TaTi6 (I4/mmm)

This crystal was derived from TaNb6 (I4/mmm; itself a constructed crystal) by replacing Nb by Ti.

The DFT code relaxed the cell in r2SCAN, with the DFT code's soft PAW datasets, plane waves to 500 eV, Gaussian smearing of 0.1 eV. A copy was also relaxed with the hybrid HSE06, PBEsol and the machine-learned potential PET-MAD-S 1.6.

Computing times, on virtual CPUs of a shared AMD EPYC server
Method | k-points | One run
r2SCAN | 11×11×11 | 88 s on 1 CPU
PBEsol | 11×11×11 | 61 s on 1 CPU
HSE06 | 9×9×9 | 78 s on 12 CPUs
HISS | 9×9×9 | 2.4 min on 12 CPUs
PET-MAD-S 1.6 | n/a | under 1 s on 1 CPU
One run is the wall time to compute the 7-atom cell from scratch, at fixed geometry with those k-points, plus any analysis of its bands, orbitals and charges, which differs between methods.

A machine-learned potential finds that this structure, once disturbed, distorts and gains at least 57 meV per atom. r2SCAN: This metal's shear constants change too much with the k-mesh or smearing to give. HSE06 tends to make a metal's bands too wide and its moments too large, so a GGA is often nearer to measurement. The density of states is a broadened average over interpolated bands, and can be 20% or more from the value at the Fermi level itself.

Tetragonal, I4/mmm (No. 139), with a = 3.398 Å, c = 20.998 Å
Ti 4e (0, 0, 0.1434), 4e (0, 0, 0.2846), 4e (0, 0, 0.4305)
Ta 2a (0, 0, 0)

Property | r2SCAN | HSE06 | PBEsol | PET-MAD-S 1.6
Formation energy (eV/atom) | 0.120 | 0.170 | 0.091 | 0.108
Volume per atom (Å³) | 17.32 | 17.46 | 16.67 | 17.38
Bulk modulus (GPa) | 116 | n/a | 121 | n/a
Density of states at E_F (states/eV per atom) | 1.94 | 1.18 | 1.98 | n/a
Shear modulus (GPa) | n/a | n/a | 26 | n/a
Debye temperature from elasticity (K) | n/a | n/a | 260 | n/a
Highest phonon at Γ (cm⁻¹) | n/a | n/a | 229 | 217

It has no band gap in r2SCAN, and the states at the Fermi level are mainly Ti d. It has none in HSE06 or HISS either. The tight-binding model GFN1-xTB has no result, as it failed a test of convergence.

At 0 K, PBEsol finds no imaginary vibration at the zone centre, though PET-MAD-S 1.6 finds it unstable against strain. In r2SCAN it is unstable against its elements.